Relaxed structures: Fm-3m Al(111) on Fm-3m Cs2ZrCl6(110)

11 cells of Al(111) on 1 of Cs2ZrCl6(110), with [2-31] along [1-10]; the film is strained by +3.2% and −3.2% in the plane and +0.3% along its normal. The learned potential PET-MAD placed the film on the substrate, for up to three pairs of terminations. DFT then relaxed up to 6 Å on each side of the interface, with the rest of the substrate held and the rest of the film rigid, and the same atoms of each slab alone.

The interface (Al66Cl30Cs10Zr5), relaxed in r2SCAN+rVV10:
111
Lattice="7.2954 0 0 0 10.3173 0 0 0 46.08" pbc="T T F"
Cl 5.493 0.005 6.884
Cl 1.792 10.313 6.88
Zr 7.294 0.001 8.529
Cl -0.001 2.478 8.608
Cl 7.291 7.84 8.607
Cs 3.649 2.443 8.713
Cs 3.65 7.871 8.7
Cl 1.71 10.316 10.361
Cl 5.577 10.315 10.361
Cl 1.916 5.163 10.501
Cl 5.38 5.152 10.503
Cs 0.002 2.556 12.251
Cl 3.641 2.687 12.292
Zr 3.648 5.16 12.279
Cl 3.649 7.633 12.289
Cs 0.004 7.764 12.251
Cl 1.898 5.159 14.023
Cl 5.397 5.159 14.023
Cl 1.75 0 14.171
Cl 5.546 0 14.171
Zr 0 0 15.92
Cl 0 2.475 15.92
Cs 3.648 2.579 15.92
Cs 3.648 7.738 15.92
Cl 0 7.843 15.92
Cl 1.75 0 17.67
Cl 5.546 0 17.67
Cl 1.898 5.159 17.818
Cl 5.397 5.159 17.818
Cs 0.003 2.586 19.548
Cs 0.001 7.734 19.549
Cl 3.645 2.689 19.569
Zr 3.648 5.16 19.568
Cl 3.654 7.631 19.567
Cl 1.912 5.167 21.341
Cl 5.389 5.154 21.338
Cl 1.763 10.308 21.349
Cl 5.549 0.014 21.352
Zr 0.011 0.002 23.105
Cl 0.041 2.478 23.152
Cs 3.657 2.555 23.202
Cs 3.66 7.767 23.199
Cl 7.274 7.842 23.15
Cl 5.511 0.046 24.797
Cl 1.804 10.271 24.798
Al 5.985 0.476 27.684
Al 0.68 2.35 27.712
Al 5.33 3.284 27.689
Al 2.673 4.225 27.685
Al 0.022 5.164 27.684
Al 4.663 6.106 27.681
Al 2.004 7.048 27.695
Al 6.651 7.981 27.708
Al 1.336 9.859 27.686
Al 3.335 1.421 27.756
Al 3.986 8.912 27.752
Al 0.28 0.771 30.027
Al 4.928 1.713 30.027
Al 2.271 2.657 30.026
Al 6.915 3.589 30.011
Al 4.265 4.525 30.003
Al 1.611 5.461 30.008
Al 6.255 6.398 30.008
Al 3.601 7.332 30.016
Al 0.945 8.275 30.02
Al 5.594 9.214 30.03
Al 2.93 10.149 30.045
Al 4.531 0.15 32.292
Al 1.878 1.088 32.292
Al 6.521 2.026 32.292
Al 3.868 2.964 32.292
Al 1.215 3.901 32.292
Al 5.858 4.84 32.292
Al 3.205 5.777 32.292
Al 0.552 6.715 32.292
Al 5.194 7.653 32.292
Al 2.542 8.591 32.292
Al 7.184 9.529 32.292
Al 6.079 0.462 34.596
Al 3.426 1.4 34.596
Al 0.773 2.338 34.596
Al 5.415 3.276 34.596
Al 2.763 4.214 34.596
Al 0.11 5.152 34.596
Al 4.752 6.09 34.596
Al 2.099 7.028 34.596
Al 6.742 7.966 34.596
Al 4.089 8.904 34.596
Al 1.436 9.842 34.596
Al 0.376 0.759 36.892
Al 5.018 1.697 36.892
Al 2.365 2.635 36.892
Al 7.008 3.573 36.892
Al 4.355 4.511 36.892
Al 1.702 5.449 36.892
Al 6.345 6.386 36.892
Al 3.692 7.324 36.892
Al 1.039 8.262 36.892
Al 5.682 9.2 36.892
Al 3.029 10.138 36.892
Al 4.599 0.121 39.213
Al 1.946 1.059 39.213
Al 6.589 1.996 39.213
Al 3.936 2.934 39.213
Al 1.283 3.872 39.213
Al 5.925 4.81 39.213
Al 3.273 5.748 39.213
Al 0.62 6.686 39.213
Al 5.262 7.624 39.213
Al 2.609 8.562 39.213
Al 7.252 9.5 39.213

The strained slab of Fm-3m Al(111) alone (Al66), relaxed in r2SCAN+rVV10:
66
Lattice="7.2954 0 0 0 10.3173 0 0 0 25.6" pbc="T T F"
Al 5.991 0.486 7.034
Al 3.336 1.419 7.034
Al 0.683 2.361 7.034
Al 5.322 3.297 7.035
Al 2.671 4.235 7.034
Al 0.015 5.175 7.034
Al 4.658 6.114 7.034
Al 2.004 7.05 7.036
Al 6.645 7.991 7.032
Al 3.994 8.927 7.034
Al 1.341 9.863 7.034
Al 0.269 0.777 9.354
Al 4.911 1.714 9.353
Al 2.259 2.651 9.353
Al 6.9 3.59 9.353
Al 4.248 4.528 9.354
Al 1.595 5.466 9.353
Al 6.238 6.404 9.353
Al 3.585 7.342 9.353
Al 0.931 8.28 9.353
Al 5.575 9.217 9.352
Al 2.921 10.155 9.353
Al 4.507 0.139 11.647
Al 1.854 1.077 11.647
Al 6.497 2.015 11.647
Al 3.844 2.953 11.647
Al 1.191 3.891 11.647
Al 5.833 4.829 11.647
Al 3.181 5.767 11.647
Al 0.528 6.705 11.647
Al 5.17 7.643 11.647
Al 2.517 8.581 11.647
Al 7.16 9.518 11.647
Al 6.054 0.452 13.952
Al 3.402 1.39 13.952
Al 0.749 2.328 13.952
Al 5.391 3.265 13.952
Al 2.738 4.204 13.952
Al 0.086 5.141 13.952
Al 4.728 6.079 13.952
Al 2.075 7.017 13.952
Al 6.718 7.955 13.952
Al 4.065 8.893 13.952
Al 1.412 9.831 13.952
Al 0.352 0.748 16.247
Al 4.994 1.686 16.247
Al 2.341 2.624 16.247
Al 6.984 3.562 16.247
Al 4.331 4.5 16.247
Al 1.678 5.438 16.247
Al 6.321 6.376 16.247
Al 3.668 7.314 16.247
Al 1.015 8.252 16.247
Al 5.657 9.19 16.247
Al 3.004 10.127 16.247
Al 4.575 0.11 18.568
Al 1.922 1.048 18.568
Al 6.564 1.986 18.568
Al 3.912 2.924 18.568
Al 1.259 3.862 18.568
Al 5.901 4.8 18.568
Al 3.248 5.737 18.568
Al 0.596 6.676 18.568
Al 5.238 7.613 18.568
Al 2.585 8.551 18.568
Al 7.228 9.489 18.568
